Relaxed point defects in La3CuSnS7 (P63)

Each is one defect in a periodic cell, named by the atoms that it adds and removes. Nearby atoms may have rearranged, and its site needn't be the most stable one. Unless it was free, the lattice is the bulk crystal's, which may come from another functional.

One S vacancy (Cu4La12S27Sn4, charge +2), loosely relaxed in r2SCAN:
47
Lattice="10.3346 0 0 5.1673 8.9501 0 0 0 12.2758" pbc="T T T"
S 8.289 0.83 0.154
S 1.783 1.367 0.201
S 5.473 6.684 0.255
Cu 5.179 8.908 0.337
S 12.14 4.636 1.508
S 10.646 8.168 1.463
S 5.117 3.014 1.875
Sn 11.346 6.403 2.876
La 7.255 1.297 2.977
La 2.531 1.943 3.074
La 5.413 5.72 3.146
S 9.978 2.212 3.176
S 7.16 7.978 3.188
Cu 10.304 -0.001 3.261
S 13.553 7.586 3.426
S 4.867 0.788 4.608
S 7.166 3.839 4.576
S 3.368 4.264 4.711
S 10.328 5.972 4.932
Sn 5.173 2.946 5.638
La 9.882 3.177 6.082
La 8.125 7.717 6.08
S 1.762 1.347 6.256
S 5.419 6.728 6.289
La 12.889 6.985 6.344
Cu 10.295 0.006 6.37
S 8.23 0.893 6.351
S 8.27 5.105 7.658
S 11.986 4.612 7.767
S 10.544 8.13 7.783
S 5.181 2.966 7.99
Sn 10.232 5.941 8.753
La 2.571 1.968 9.105
La 5.653 5.728 9.139
La 7.354 1.259 9.196
S 13.722 7.573 9.314
S 10.066 2.199 9.424
S 7.241 8.075 9.395
Cu 5.174 8.925 9.472
S 3.45 4.31 10.707
S 4.873 0.84 10.779
S 7.22 3.869 10.914
S 10.247 5.928 11.134
Sn 5.15 3.007 11.788
La 12.972 6.948 12.018
La 9.937 3.106 12.189
La 8.131 7.81 12.2

One S vacancy (Cu4La12S27Sn4, charge -2), relaxed in r2SCAN:
47
Lattice="10.3346 0 0 5.1673 8.9501 0 0 0 12.2758" pbc="T T T"
La 9.937 3.152 0.096
La 12.777 6.91 0.087
La 8.188 7.805 0.056
S 8.262 0.82 0.218
S 1.768 1.366 0.22
S 5.483 6.681 0.256
Cu 5.164 8.898 0.322
S 12.051 4.616 1.7
S 10.606 8.125 1.677
S 5.183 3.018 1.824
Sn 9.889 5.774 2.415
La 7.306 1.181 3.024
La 2.542 2.01 3.045
La 5.515 5.791 3.071
S 10.016 2.225 3.223
S 7.241 8.054 3.231
S 13.699 7.589 3.257
Cu 15.498 8.946 3.289
S 7.215 3.854 4.54
S 4.874 0.877 4.571
S 3.482 4.318 4.58
S 10.372 6.008 4.867
Sn 5.216 3.015 5.61
La 9.936 3.323 6.125
La 12.868 6.97 6.113
S 1.822 1.337 6.218
La 8.271 7.648 6.157
Cu 0.023 0.009 6.341
S 8.309 0.918 6.277
S 5.447 6.727 6.3
S 12.195 4.53 7.486
S 10.668 8.273 7.581
S 8.384 5.164 7.738
S 5.238 3.017 7.968
Sn 10.56 6.003 8.921
La 2.56 2.024 9.012
La 7.362 1.2 9.104
La 5.686 5.782 9.133
S 10.076 2.237 9.442
S 13.726 7.583 9.447
S 7.255 8.119 9.401
Cu 0.009 0.007 9.513
S 4.853 0.826 10.705
S 3.42 4.326 10.705
S 7.187 3.804 10.834
S 10.043 5.861 11.62
Sn 5.128 2.982 11.736

One S vacancy (Cu4La12S27Sn4, charge +1, atomic moments summing to 0.7 μB), loosely relaxed in r2SCAN:
47
Lattice="10.3346 0 0 5.1673 8.9501 0 0 0 12.2758" pbc="T T T"
S 1.785 1.344 0.149
S 8.29 0.818 0.152
S 5.505 6.673 0.245
Cu 5.182 8.892 0.306
S 12.113 4.526 1.379
S 10.687 8.033 1.548
S 5.168 3.039 1.875
La 7.277 1.253 2.983
La 2.539 2.005 3.014
Sn 11.465 6.225 3.02
La 5.469 5.794 3.14
S 9.996 2.28 3.171
S 7.224 8.042 3.167
Cu 10.378 0.079 3.257
S 13.726 7.682 3.377
S 4.838 0.813 4.59
S 7.147 3.835 4.586
S 3.341 4.338 4.66
S 10.084 5.922 4.996
Sn 5.131 2.972 5.618
La 9.85 3.198 6.1
La 8.107 7.721 6.111
S 8.21 0.882 6.339
S 1.746 1.368 6.266
S 5.399 6.734 6.305
La 12.847 6.978 6.255
Cu 10.284 0.017 6.378
S 8.231 5.092 7.724
S 11.983 4.623 7.761
S 10.544 8.137 7.774
S 5.158 2.969 7.98
Sn 10.224 5.949 8.741
La 2.562 1.957 9.109
La 7.343 1.245 9.182
La 5.641 5.74 9.157
S 13.695 7.567 9.33
S 10.053 2.197 9.414
S 7.23 8.078 9.417
Cu 5.152 8.919 9.467
S 3.461 4.306 10.693
S 4.881 0.835 10.787
S 7.216 3.845 10.895
S 10.25 5.934 11.12
Sn 5.152 3.005 11.793
La 12.955 6.93 12.084
La 9.939 3.102 12.194
La 8.187 7.811 12.269

One La vacancy (Cu4La11S28Sn4, charge -3), loosely relaxed in r2SCAN:
47
Lattice="10.3346 0 0 5.1673 8.9501 0 0 0 12.2758" pbc="T T T"
La 12.937 6.991 0.011
La 8.154 7.709 0.017
S 8.205 0.831 0.11
S 1.868 1.326 0.214
S 5.445 6.77 0.211
Cu 10.319 0.106 0.258
S 8.25 5.123 1.58
S 10.623 8.064 1.614
S 12.211 4.683 1.654
S 5.162 2.991 1.832
Sn 10.314 5.822 2.514
La 7.436 1.282 2.876
La 2.519 2.005 2.929
La 5.645 5.767 3.018
S 13.739 7.633 3.31
S 7.242 8.094 3.319
S 10.082 2.231 3.442
Cu 0.021 0.018 3.471
S 4.914 0.823 4.542
S 3.475 4.297 4.634
S 7.189 3.797 4.674
S 10.34 5.938 4.914
Sn 5.17 2.934 5.65
La 12.949 6.969 6.097
La 8.183 7.736 6.111
La 9.896 3.146 6.223
S 8.257 0.823 6.349
S 5.471 6.719 6.331
Cu 0.029 0.004 6.45
S 1.851 1.35 6.383
S 12.064 4.657 7.726
S 8.335 5.181 7.743
S 10.645 8.14 7.664
S 5.128 2.932 8.011
Sn 10.354 6.006 8.775
S 9.985 2.18 9.191
La 5.613 5.73 9.2
La 7.35 1.202 9.267
La 2.439 2.006 9.294
S 13.699 7.538 9.359
S 7.212 8.08 9.396
Cu 15.465 8.924 9.358
S 7.166 3.827 10.745
S 4.833 0.843 10.771
S 3.426 4.346 10.77
S 10.366 6.069 11.099
Sn 5.173 3.013 11.745

One La vacancy (Cu4La11S28Sn4, charge -2, atomic moments summing to 0.8 μB), relaxed in r2SCAN:
47
Lattice="10.3346 0 0 5.1673 8.9501 0 0 0 12.2758" pbc="T T T"
La 8.234 7.692 0.009
S 8.184 0.809 0.111
Cu 10.288 0.231 0.25
S 1.868 1.31 0.213
S 5.437 6.924 0.216
S 12.201 4.649 1.647
S 8.235 5.137 1.579
S 10.644 8.05 1.619
S 5.163 2.991 1.847
Sn 10.311 5.804 2.519
La 7.413 1.27 2.966
La 2.522 2.017 3.02
La 5.654 5.775 3.066
S 13.745 7.624 3.296
S 7.247 8.109 3.303
S 10.071 2.229 3.423
Cu 0.022 0.017 3.493
S 4.906 0.821 4.565
S 3.479 4.31 4.648
S 7.192 3.8 4.686
S 10.339 5.933 4.911
Sn 5.171 2.941 5.659
La 12.948 6.959 6.094
La 8.186 7.733 6.113
La 9.895 3.152 6.215
S 8.251 0.822 6.318
S 5.476 6.719 6.32
Cu 0.025 0.005 6.43
S 1.848 1.355 6.357
S 12.069 4.652 7.727
S 8.331 5.178 7.74
S 10.649 8.136 7.666
S 5.125 2.935 8.017
Sn 10.354 5.998 8.764
La 7.349 1.203 9.217
S 9.986 2.17 9.172
La 5.629 5.726 9.175
La 2.441 2.012 9.257
Cu 15.471 8.917 9.322
S 13.704 7.534 9.368
S 7.22 8.087 9.393
S 7.17 3.817 10.746
S 4.838 0.833 10.765
S 3.449 4.347 10.795
S 10.348 6.006 11.092
Sn 5.19 2.993 11.757
La 12.877 6.927 12.26

One Cu vacancy (Cu3La12S28Sn4, charge -1), loosely relaxed in r2SCAN:
47
Lattice="10.3346 0 0 5.1673 8.9501 0 0 0 12.2758" pbc="T T T"
La 9.905 3.083 0.01
La 8.047 7.761 0.002
S 8.133 0.913 0.19
S 1.934 1.472 0.175
S 5.464 6.595 0.203
S 10.604 8.131 1.545
S 12.072 4.657 1.558
S 8.327 5.12 1.573
S 5.162 2.974 1.864
Sn 10.337 5.973 2.563
La 7.333 1.211 2.973
La 2.554 1.989 2.965
La 5.615 5.75 2.974
S 10.042 2.211 3.242
S 7.229 8.087 3.237
S 13.706 7.579 3.258
Cu 5.158 8.934 3.372
S 4.869 0.81 4.607
S 7.188 3.801 4.644
S 3.453 4.315 4.621
S 10.34 5.972 4.929
Sn 5.164 2.964 5.638
La 9.887 3.184 6.107
La 12.959 6.969 6.109
La 8.157 7.742 6.105
Cu 0.01 0.005 6.439
S 8.273 0.862 6.358
S 1.793 1.368 6.356
S 5.465 6.728 6.356
S 12.047 4.639 7.696
S 8.329 5.149 7.718
S 10.63 8.124 7.694
S 5.158 2.967 7.999
Sn 10.342 5.976 8.752
La 7.339 1.205 9.238
La 2.54 1.991 9.235
La 5.626 5.745 9.25
S 10.039 2.205 9.424
S 13.709 7.569 9.405
S 7.233 8.088 9.412
Cu 5.156 8.926 9.467
S 3.45 4.329 10.749
S 4.857 0.816 10.753
S 7.202 3.783 10.766
S 10.343 5.97 11.105
Sn 5.165 2.98 11.778
La 13.028 7.022 12.271

One Sn vacancy (Cu4La12S28Sn3, charge -4), relaxed in r2SCAN:
47
Lattice="10.3346 0 0 5.1673 8.9501 0 0 0 12.2758" pbc="T T T"
Cu 0.014 0.015 0.231
S 8.295 0.913 0.161
S 1.834 1.324 0.153
S 5.401 6.735 0.17
La 9.912 3.348 0.259
La 12.79 6.914 0.258
La 8.284 7.621 0.28
S 12.129 4.557 1.587
S 8.205 5.101 1.61
S 10.659 8.241 1.587
S 5.155 2.973 1.822
La 7.261 1.14 2.901
La 2.515 2.098 2.9
La 5.717 5.716 2.901
S 10.006 2.194 3.234
S 13.732 7.556 3.241
S 7.241 8.119 3.222
Cu 5.161 8.934 3.308
S 4.855 0.828 4.59
S 7.181 3.786 4.629
S 3.469 4.322 4.603
S 10.334 5.965 4.941
Sn 5.162 2.968 5.628
La 9.939 3.313 6.004
La 12.8 6.953 5.988
La 8.234 7.602 5.996
S 8.275 0.883 6.342
S 1.812 1.351 6.348
S 5.433 6.727 6.347
Cu 0.009 0.01 6.431
S 12.084 4.634 7.735
S 10.609 8.159 7.73
S 8.307 5.114 7.763
S 5.153 2.971 7.987
Sn 10.342 5.977 8.714
La 7.386 1.222 9.199
La 2.531 1.938 9.202
La 5.586 5.795 9.206
S 10.062 2.22 9.469
S 13.68 7.588 9.468
S 7.228 8.064 9.461
Cu 15.486 8.933 9.534
S 4.888 0.828 10.705
S 7.172 3.812 10.73
S 3.457 4.299 10.713
S 10.337 5.971 11.086
Sn 5.169 2.971 11.744

One Sn vacancy (Cu4La12S28Sn3, charge -3, atomic moments summing to 0.7 μB), relaxed in r2SCAN:
47
Lattice="10.3346 0 0 5.1673 8.9501 0 0 0 12.2758" pbc="T T T"
S 8.301 0.863 0.184
S 1.78 1.318 0.155
La 9.939 3.32 0.22
S 5.417 6.686 0.175
La 12.808 6.866 0.23
La 8.294 7.67 0.212
Cu 5.173 8.897 0.239
S 10.683 8.272 1.547
S 12.101 4.549 1.589
S 8.209 5.162 1.579
S 5.177 2.993 1.839
La 2.524 2.102 2.927
La 7.286 1.157 2.958
La 5.675 5.739 2.968
S 10.006 2.2 3.218
S 13.73 7.563 3.238
S 7.242 8.12 3.197
Cu 5.167 8.937 3.301
S 4.857 0.831 4.59
S 7.179 3.798 4.631
S 3.465 4.32 4.615
S 10.33 5.972 4.916
Sn 5.165 2.97 5.641
La 9.937 3.326 6.007
La 12.79 6.95 5.996
La 8.239 7.602 5.999
S 8.272 0.887 6.326
S 1.81 1.353 6.328
S 5.435 6.731 6.328
Cu 0.006 0.013 6.421
S 12.078 4.634 7.735
S 10.606 8.161 7.738
S 8.304 5.115 7.765
S 5.164 2.969 7.998
Sn 10.339 5.977 8.712
La 7.389 1.219 9.19
La 2.533 1.938 9.171
La 5.586 5.788 9.186
S 10.061 2.212 9.487
S 13.683 7.585 9.477
S 7.227 8.063 9.482
Cu 15.487 8.928 9.542
S 4.877 0.84 10.725
S 3.449 4.299 10.714
S 7.183 3.815 10.772
S 10.337 5.964 11.085
Sn 5.162 2.987 11.759

One interstitial S atom (Cu4La12S29Sn4, charge -2), loosely relaxed in r2SCAN:
49
Lattice="10.3346 0 0 5.1673 8.9501 0 0 0 12.2758" pbc="T T T"
La 9.433 3.206 0.101
S 5.579 6.727 0.162
La 8.237 8.088 0.239
S 6.637 3.533 1.398
S 4.268 1.534 1.579
S 12.184 4.424 1.57
S 10.867 7.951 1.562
S 8.551 5.449 1.8
Sn 10.687 5.893 2.708
La 7.043 1.151 2.925
La 5.701 5.76 3.046
S 9.77 2.185 3.21
La 2.259 2.026 3.312
S 13.67 7.472 3.271
S 7.123 8.146 3.327
Cu 15.346 8.931 3.38
S 3.495 4.32 4.611
S 7.13 3.744 4.733
S 4.774 0.749 4.761
S 10.381 5.908 5.047
Sn 5.113 2.926 5.704
La 9.724 3.123 6.221
La 12.961 6.877 6.171
La 8.125 7.762 6.216
S 8.175 0.757 6.307
S 1.681 1.388 6.316
S 5.469 6.692 6.331
Cu 15.442 8.912 6.384
S 8.29 5.175 7.716
S 10.631 8.033 7.714
S 12.002 4.562 7.769
S 5.039 2.945 8.036
Sn 10.306 5.917 8.808
La 7.251 1.071 9.175
S 9.878 2.173 9.23
La 5.677 5.717 9.247
La 2.389 2.025 9.299
S 13.703 7.442 9.339
S 7.213 8.116 9.296
Cu 15.436 8.896 9.338
S 7.134 3.634 10.517
S 4.767 0.757 10.617
S 3.531 4.261 10.851
S 10.251 5.938 11.157
Sn 5.161 2.806 11.914
S 1.444 1.49 12.167
Cu 15.392 8.888 12.232
S 8.122 0.672 12.262
La 13.038 6.78 12.25

One interstitial S atom (Cu4La12S29Sn4, charge -1, atomic moments summing to 0.7 μB), relaxed in r2SCAN:
49
Lattice="10.3346 0 0 5.1673 8.9501 0 0 0 12.2758" pbc="T T T"
La 9.573 3.124 0.025
Cu 15.4 8.889 0.048
S 8.131 0.684 0.067
S 5.557 6.722 0.177
La 8.225 8.032 0.154
S 12.133 4.421 1.55
S 4.427 1.666 1.579
S 6.518 3.56 1.55
S 10.781 7.894 1.6
S 8.407 5.345 1.654
Sn 10.543 5.797 2.672
La 7.103 1.105 2.992
La 5.659 5.818 3.138
S 9.795 2.2 3.2
La 2.292 2.03 3.282
S 13.674 7.497 3.271
S 7.157 8.164 3.286
Cu 15.372 8.946 3.325
S 3.471 4.323 4.624
S 4.766 0.767 4.746
S 7.143 3.761 4.75
S 10.33 5.889 5.011
Sn 5.117 2.94 5.697
La 9.731 3.131 6.213
La 12.943 6.873 6.161
La 8.123 7.759 6.203
S 8.174 0.764 6.299
S 1.682 1.383 6.312
S 5.459 6.7 6.321
Cu 15.437 8.916 6.376
S 8.283 5.167 7.731
S 10.629 8.036 7.696
S 11.999 4.564 7.755
S 5.061 2.955 8.033
Sn 10.307 5.921 8.796
La 7.263 1.081 9.153
La 5.665 5.735 9.235
La 2.425 2.01 9.262
S 9.904 2.171 9.291
S 7.219 8.11 9.323
S 13.701 7.464 9.352
Cu 15.446 8.897 9.378
S 4.792 0.765 10.611
S 7.161 3.66 10.575
S 3.516 4.275 10.832
S 10.271 5.931 11.145
Sn 5.189 2.856 11.837
S 1.517 1.439 12.222
La 13.011 6.798 12.26

One interstitial La atom (Cu4La13S28Sn4, charge +3), loosely relaxed in r2SCAN:
49
Lattice="10.3346 0 0 5.1673 8.9501 0 0 0 12.2758" pbc="T T T"
S 8.3 0.836 0.065
S 5.525 6.666 0.146
S 1.905 1.456 0.229
S 10.664 8.075 1.528
S 12.012 4.584 1.635
S 8.32 5.108 1.558
La 5.278 8.947 1.8
S 5.053 3.15 1.863
Sn 10.29 5.951 2.647
La 7.06 1.361 2.792
La 2.667 2.089 3.218
La 5.797 5.67 3.275
S 7.456 8.041 3.275
S 10.043 2.275 3.389
S 13.672 7.619 3.379
Cu 9.238 0.495 4.503
S 4.971 0.805 4.627
S 7.285 3.683 4.684
S 3.564 4.343 4.727
S 10.421 5.963 4.991
Sn 5.252 2.934 5.73
La 9.993 3.224 6.24
La 13.016 6.964 6.168
La 8.301 7.735 6.155
S 1.947 1.41 6.291
S 5.585 6.689 6.291
S 8.454 0.823 6.537
Cu 5.41 8.914 6.535
S 12.177 4.666 7.735
S 8.385 5.159 7.736
S 10.739 8.181 7.736
S 5.266 2.965 8.064
Sn 10.42 6.001 8.669
Cu 0.114 0.092 9.073
La 2.65 2.01 9.138
La 5.714 5.749 9.145
La 7.386 1.234 9.274
S 10.112 2.297 9.34
S 7.313 8.119 9.32
S 13.816 7.592 9.423
S 3.461 4.351 10.725
S 4.91 0.843 10.813
S 7.219 3.819 10.819
S 10.337 5.983 11.032
Cu 14.987 8.405 11.27
Sn 5.154 3.03 11.771
La 9.946 3.289 12.112
La 8.27 7.746 12.163
La 12.82 6.753 12.251

One interstitial Cu atom (Cu5La12S28Sn4, charge +1), loosely relaxed in r2SCAN:
49
Lattice="10.3346 0 0 5.1673 8.9501 0 0 0 12.2758" pbc="T T T"
S 8.252 0.857 0.171
S 1.776 1.377 0.203
S 5.468 6.738 0.167
Cu 10.331 0.015 0.28
S 12.082 4.63 1.517
S 8.287 5.147 1.541
S 10.66 8.075 1.497
S 5.112 2.957 1.884
Sn 10.326 5.853 2.564
La 7.341 1.256 3.041
La 2.43 2.14 3.043
La 5.588 5.762 3.005
Cu 9.316 8.591 3.115
S 9.99 2.29 3.255
S 13.717 7.615 3.26
S 7.182 8.109 3.288
Cu 10.292 0.069 3.359
S 7.179 3.861 4.635
S 3.426 4.373 4.618
S 5.006 0.81 4.801
S 10.324 6.013 4.92
Sn 5.16 3.092 5.66
La 12.941 7.015 6.124
La 9.865 3.213 6.159
La 8.123 7.734 6.226
S 8.275 0.89 6.331
S 1.796 1.401 6.273
S 5.443 6.743 6.33
Cu 10.347 0.031 6.398
S 12.068 4.65 7.685
S 10.626 8.134 7.719
S 8.314 5.143 7.751
S 5.148 2.994 8.005
Sn 10.354 5.972 8.726
La 2.536 2.013 9.15
La 7.335 1.223 9.179
La 5.603 5.763 9.182
S 10.033 2.236 9.371
S 13.706 7.587 9.381
S 7.226 8.11 9.351
Cu 10.317 0.009 9.45
S 4.853 0.823 10.749
S 7.167 3.809 10.8
S 3.437 4.32 10.769
S 10.35 5.973 11.08
Sn 5.146 2.969 11.791
La 9.861 3.184 12.197
La 12.996 6.96 12.185
La 8.143 7.747 12.173

One interstitial Sn atom (Cu4La12S28Sn5, charge +4), loosely relaxed in r2SCAN:
49
Lattice="10.3346 0 0 5.1673 8.9501 0 0 0 12.2758" pbc="T T T"
La 12.77 6.837 0.054
S 5.454 6.939 0.343
S 8.39 0.86 0.372
S 1.778 1.35 0.428
S 8.314 5.173 1.532
S 12.014 4.613 1.634
S 10.622 8.148 1.602
Sn 0.075 0.113 1.765
S 5.17 2.9 1.885
Sn 10.288 5.988 2.634
La 5.72 5.527 3.002
La 7.274 1.242 3.179
La 2.646 2.103 3.225
S 10.041 2.19 3.227
S 13.682 7.528 3.216
S 7.297 8.094 3.259
Cu 5.25 8.19 4.246
S 4.885 0.846 4.712
S 7.264 3.825 4.689
S 3.545 4.407 4.669
S 10.323 6.006 4.977
Sn 5.226 3.023 5.698
La 12.918 7.017 6.099
La 9.908 3.276 6.191
La 8.214 7.799 6.206
S 8.264 0.923 6.291
S 1.849 1.479 6.294
S 5.469 6.876 6.265
Cu 10.366 0.173 6.521
S 12.134 4.717 7.715
S 10.693 8.199 7.719
S 8.336 5.194 7.75
S 5.207 3.065 8.038
Sn 10.384 6.03 8.689
Cu 0.136 0.129 9.086
La 7.349 1.294 9.1
La 2.624 2.091 9.101
La 5.666 5.794 9.125
S 10.078 2.312 9.347
S 7.315 8.149 9.325
S 13.794 7.672 9.427
S 4.897 0.853 10.764
S 7.214 3.847 10.833
S 3.486 4.384 10.828
S 10.332 5.992 11.054
Cu 14.836 8.551 11.244
Sn 5.189 2.994 11.795
La 9.902 3.323 12.192
La 8.287 7.757 12.161

One interstitial Sn atom (Cu4La12S28Sn5, charge +2), loosely relaxed in r2SCAN:
49
Lattice="10.3346 0 0 5.1673 8.9501 0 0 0 12.2758" pbc="T T T"
S 8.218 0.842 0.023
S 5.554 6.668 0.027
La 12.816 6.787 0.097
S 1.966 1.51 0.218
Sn 0.14 0.063 1.391
S 8.3 5.206 1.581
S 10.653 8.139 1.616
S 11.979 4.588 1.665
S 5.213 3.013 1.954
Sn 10.282 5.995 2.679
La 7.34 1.239 3.171
La 2.631 2.035 3.195
La 5.697 5.739 3.214
S 10.063 2.256 3.428
S 13.688 7.54 3.362
S 7.299 8.101 3.424
Cu 15.468 8.943 3.945
S 4.924 0.834 4.715
S 7.246 3.81 4.732
S 3.507 4.345 4.719
S 10.358 5.996 5.023
Sn 5.221 2.995 5.737
La 9.93 3.227 6.225
La 12.989 6.986 6.159
La 8.226 7.767 6.237
S 5.522 6.736 6.339
S 8.305 0.879 6.351
S 1.852 1.418 6.367
Cu 0.06 0.028 6.455
S 12.153 4.674 7.751
S 8.367 5.17 7.793
S 10.71 8.176 7.765
S 5.224 3.011 8.083
Sn 10.414 6.001 8.714
Cu 0.132 0.114 9.031
La 7.374 1.25 9.218
La 2.632 2.069 9.192
La 5.698 5.77 9.205
S 13.801 7.61 9.34
S 7.331 8.15 9.334
S 10.089 2.304 9.373
S 4.906 0.859 10.809
S 7.217 3.813 10.84
S 3.484 4.361 10.837
S 10.36 5.97 11.087
Cu 14.895 8.397 11.199
Sn 5.189 3.004 11.87
La 9.86 3.281 12.203
La 8.306 7.78 12.162

One interstitial Sn atom (Cu4La12S28Sn5, charge +3, atomic moments summing to 0.8 μB), loosely relaxed in r2SCAN:
49
Lattice="10.3346 0 0 5.1673 8.9501 0 0 0 12.2758" pbc="T T T"
La 12.808 6.785 0.124
S 8.308 0.856 0.175
S 5.53 6.749 0.169
S 1.906 1.449 0.295
Sn 0.138 0.081 1.418
S 8.301 5.191 1.577
S 10.646 8.14 1.619
S 11.983 4.583 1.67
S 5.206 3.003 1.957
Sn 10.279 5.991 2.675
La 7.306 1.238 3.182
La 2.648 2.056 3.222
La 5.708 5.702 3.212
S 13.708 7.535 3.287
S 10.054 2.23 3.36
S 7.285 8.111 3.359
Cu 15.475 8.925 3.912
S 4.91 0.828 4.724
S 7.255 3.801 4.739
S 3.515 4.352 4.725
S 10.355 5.99 5.016
Sn 5.224 2.991 5.739
La 12.981 6.977 6.138
La 9.929 3.227 6.218
La 8.226 7.765 6.231
S 8.301 0.871 6.315
S 1.842 1.414 6.344
S 5.518 6.744 6.317
Cu 0.055 0.028 6.437
S 12.155 4.676 7.745
S 8.369 5.169 7.788
S 10.712 8.176 7.751
S 5.222 3.013 8.083
Sn 10.416 6.004 8.707
Cu 0.128 0.108 9.037
La 7.37 1.258 9.173
La 2.631 2.065 9.164
La 5.691 5.771 9.165
S 7.323 8.143 9.341
S 10.084 2.296 9.361
S 13.799 7.625 9.361
S 4.917 0.862 10.815
S 7.221 3.826 10.845
S 3.491 4.362 10.85
S 10.376 5.988 11.08
Cu 14.883 8.406 11.208
Sn 5.201 3.007 11.872
La 9.873 3.328 12.19
La 8.326 7.751 12.164

S in place of one La atom (Cu4La11S29Sn4, charge +1), loosely relaxed in r2SCAN:
48
Lattice="10.3346 0 0 5.1673 8.9501 0 0 0 12.2758" pbc="T T T"
S 8.204 0.93 0.134
S 1.936 1.304 0.107
S 5.437 6.845 0.208
Cu 10.37 0.1 0.267
S 10.724 8.13 1.502
S 12.216 4.652 1.635
S 8.282 5.166 1.595
S 5.174 2.999 1.87
Sn 10.365 5.901 2.485
La 2.552 2.039 3.036
La 7.339 1.284 3.149
La 5.624 5.82 3.074
S 10.051 2.247 3.261
S 13.719 7.672 3.326
S 7.23 8.155 3.293
Cu 10.34 0.05 3.454
S 4.844 0.845 4.63
S 3.412 4.346 4.65
S 7.151 3.855 4.681
S 10.346 6.059 4.869
Sn 5.118 3.003 5.644
La 9.911 3.302 5.944
La 12.917 6.985 6.12
La 8.125 7.739 6.105
S 5.427 6.754 6.332
S 8.26 0.959 6.393
Cu 10.299 0.036 6.531
S 1.747 1.394 6.466
S 11.988 4.588 7.724
S 8.329 5.102 7.703
S 10.593 8.145 7.69
S 5.117 2.965 8
Sn 10.316 5.981 8.75
La 7.184 1.188 9.111
La 5.623 5.699 9.118
La 2.626 1.96 9.209
S 13.665 7.573 9.382
S 7.243 8.057 9.377
Cu 5.156 8.84 9.457
S 10.024 2.076 9.887
S 7.17 3.808 10.724
S 4.848 0.836 10.811
S 3.458 4.32 10.753
S 10.342 5.849 11.082
Sn 5.204 3.038 11.792
S 9.87 2.154 11.955
La 12.884 6.777 12.2
La 8.264 7.546 12.22

S in place of one La atom (Cu4La11S29Sn4, charge -1), loosely relaxed in r2SCAN:
48
Lattice="10.3346 0 0 5.1673 8.9501 0 0 0 12.2758" pbc="T T T"
S 1.8 1.381 0.122
S 8.257 0.918 0.192
S 10 2.198 0.156
S 5.456 6.784 0.186
Cu 10.349 0.037 0.262
S 12.196 4.64 1.648
S 8.272 5.145 1.568
S 10.686 8.083 1.566
S 5.161 2.973 1.867
Sn 10.334 5.851 2.524
La 2.517 2.039 3.132
La 5.659 5.775 3.065
La 7.405 1.274 3.15
S 13.755 7.618 3.267
S 7.255 8.126 3.255
Cu 0.026 0.008 3.511
S 10.074 2.222 3.524
S 4.876 0.845 4.606
S 7.181 3.845 4.716
S 3.46 4.349 4.65
S 10.334 5.979 4.907
Sn 5.149 2.987 5.663
La 12.929 6.959 6.084
La 8.156 7.734 6.101
La 9.878 3.195 6.22
S 8.196 0.84 6.254
S 1.833 1.371 6.317
S 5.446 6.747 6.332
Cu 10.324 0.034 6.386
S 12.062 4.673 7.729
S 10.615 8.149 7.672
S 8.31 5.204 7.751
S 5.091 2.962 8.016
Sn 10.34 6.01 8.765
S 9.944 2.154 9.038
La 7.288 1.218 9.125
La 2.43 2.017 9.181
La 5.598 5.741 9.191
Cu 15.45 8.918 9.257
S 13.667 7.568 9.393
S 7.203 8.099 9.38
S 7.163 3.808 10.74
S 4.798 0.838 10.814
S 3.414 4.325 10.785
S 10.358 5.962 11.098
Sn 5.18 3.019 11.773
La 12.904 6.846 12.245
La 8.242 7.611 12.242

S in place of one La atom (Cu4La11S29Sn4, charge -3), loosely relaxed in r2SCAN:
48
Lattice="10.3346 0 0 5.1673 8.9501 0 0 0 12.2758" pbc="T T T"
La 12.996 6.95 0.043
S 5.503 6.741 0.212
S 2.141 1.268 0.273
S 9.157 1.572 0.566
Cu 5.479 8.934 0.556
S 12.208 4.656 1.625
S 8.247 5.087 1.588
S 10.633 7.995 1.636
S 5.181 3.073 1.823
Sn 10.314 5.767 2.526
La 7.511 1.417 2.871
La 2.591 2.013 2.954
La 5.676 5.807 3.039
S 13.762 7.694 3.238
S 7.277 8.106 3.344
Cu 0.065 0.055 3.489
S 10.178 2.287 3.566
S 4.937 0.849 4.542
S 3.483 4.346 4.606
S 7.202 3.847 4.7
S 10.34 5.944 4.92
Sn 5.166 2.97 5.623
La 12.944 7.004 6.023
La 8.182 7.759 6.116
S 8.268 0.852 6.275
La 9.923 3.189 6.263
S 5.459 6.747 6.307
Cu 0.038 0.034 6.423
S 1.867 1.374 6.412
S 10.661 8.158 7.625
S 12.105 4.7 7.706
S 8.348 5.224 7.754
S 5.081 2.992 7.976
Sn 10.388 6.034 8.753
La 7.287 1.251 9.117
S 9.956 2.208 9.199
La 5.579 5.771 9.174
Cu 10.29 0.009 9.33
La 2.412 2.051 9.278
S 13.691 7.593 9.387
S 7.199 8.108 9.372
S 4.758 0.864 10.633
S 7.143 3.888 10.668
S 3.442 4.366 10.783
S 10.457 6.039 11.076
Sn 5.203 2.982 11.722
S 7.36 0.87 12.08
La 8.266 7.63 12.235
